Relaxed surfaces of Ru2CuI6 (Cm)

Miller indices refer to the conventional cell with roughly a = 6.9 Å, b = 11.8 Å, c = 6.8 Å, beta = 110.0°. A slab's termination, or an adsorbate's site, needn't be the most stable one. Unless it was free, the lattice is the bulk crystal's, which may come from another functional.

A (001) slab (2 Cu, 12 I and 4 Ru atoms, net moment 1.7 μB), relaxed in r2SCAN with the first 9 atoms held:
18
Lattice="6.9618 0 0 -3.4809 5.9915 0 0 0 24.4832" pbc="T T F"
I 2.527 0 6.504
I -1.238 2.152 6.517
I 2.243 3.839 6.517
Cu 0.032 0 6.811
Ru 3.486 2.009 8.073
Ru 0.005 3.983 8.073
I 1.244 2.121 9.513
I -2.237 3.871 9.513
I 4.518 0 9.589
Cu 4.507 0 12.386
I 0.066 0 12.934
I 3.267 2.167 12.956
I -0.214 3.825 12.956
Ru 1.044 1.999 14.509
Ru 4.525 3.993 14.509
I 1.994 0 16.006
I -1.172 2.171 15.999
I 2.309 3.821 15.999

A (001) slab with H added as an adsorbate (2 Cu, 1 H, 12 I and 4 Ru atoms, net moment 0.6 μB), relaxed in r2SCAN with the first 9 atoms held:
19
Lattice="-3.4809 5.9915 0 -3.4809 -5.9915 0 0 0 24.4832" pbc="T T F"
I -4.719 -3.839 6.517
I -4.435 0 6.504
I -4.719 3.839 6.517
Cu -6.93 0 6.811
Ru -3.475 -2.009 8.073
Ru -3.475 2.009 8.073
I -5.718 -2.121 9.513
I -5.718 2.121 9.513
I -2.444 0 9.589
Cu -2.453 0.005 12.363
I -3.669 -2.179 12.94
I -6.885 0.032 12.919
I -3.711 2.164 12.943
Ru -2.43 4.001 14.419
Ru -2.432 -3.986 14.608
I -1.159 -1.996 15.928
I -4.816 -0.082 15.936
I -1.314 2.104 15.933
H -2.435 -3.985 16.162

A (001) slab with H added as an adsorbate (2 Cu, 1 H, 12 I and 4 Ru atoms, net moment 0.5 μB), relaxed in r2SCAN with the first 9 atoms held:
19
Lattice="-3.4809 5.9915 0 -3.4809 -5.9915 0 0 0 24.4832" pbc="T T F"
I -4.719 -3.839 6.517
I -4.435 0 6.504
I -4.719 3.839 6.517
Cu -6.93 0 6.811
Ru -3.475 -2.009 8.073
Ru -3.475 2.009 8.073
I -5.718 -2.121 9.513
I -5.718 2.121 9.513
I -2.444 0 9.589
Cu -2.492 -0.003 12.382
I -3.725 2.183 12.891
I -3.711 -2.182 12.955
I -6.932 -0.007 12.971
Ru -2.433 -3.975 14.494
Ru -2.457 3.939 14.56
H -2.974 2.583 15.132
I -1.264 -2.048 15.993
I -4.925 0.018 16.029
I -4.517 -3.76 16.132

A (001) slab with H added as an adsorbate (2 Cu, 1 H, 12 I and 4 Ru atoms, net moment 0.9 μB), relaxed in r2SCAN with the first 9 atoms held:
19
Lattice="-3.4809 5.9915 0 -3.4809 -5.9915 0 0 0 24.4832" pbc="T T F"
I -4.664 -3.824 5.99
I -4.975 0 5.982
I -4.664 3.824 5.99
Ru -2.447 -3.993 7.479
Ru -2.447 3.993 7.479
I -3.709 -2.17 9.03
I -3.709 2.17 9.03
I -6.894 0 9.061
Cu -2.458 0 9.589
I -2.558 0.011 12.542
I -2.272 -3.852 12.599
I -2.313 3.812 12.596
Cu -0.056 -0.007 12.9
Ru -3.549 -2.004 14.055
Ru -3.55 1.999 14.235
I -4.659 -3.912 15.569
I -1.326 -1.991 15.559
I -4.661 -0.092 15.567
H -3.551 1.981 15.791

A (001) slab with CO added as an adsorbate (1 C, 2 Cu, 12 I, 1 O and 4 Ru atoms, net moment 1.8 μB), relaxed in r2SCAN with the first 9 atoms held:
20
Lattice="-3.4809 5.9915 0 -3.4809 -5.9915 0 0 0 24.4832" pbc="T T F"
I -4.664 -3.824 5.99
I -4.975 0 5.982
I -4.664 3.824 5.99
Ru -2.447 -3.993 7.479
Ru -2.447 3.993 7.479
I -3.709 -2.17 9.03
I -3.709 2.17 9.03
I -6.894 0 9.061
Cu -2.458 0 9.589
I -2.432 0.008 12.4
I -5.713 -2.107 12.473
I -5.713 2.124 12.473
Ru -3.47 -2.002 13.899
Ru -3.47 2.019 13.899
I -4.723 -3.812 15.48
I -4.411 0.009 15.491
I -4.723 3.829 15.48
Cu -6.927 0.01 16.208
C -6.937 0 18.05
O -6.945 -0.013 19.184
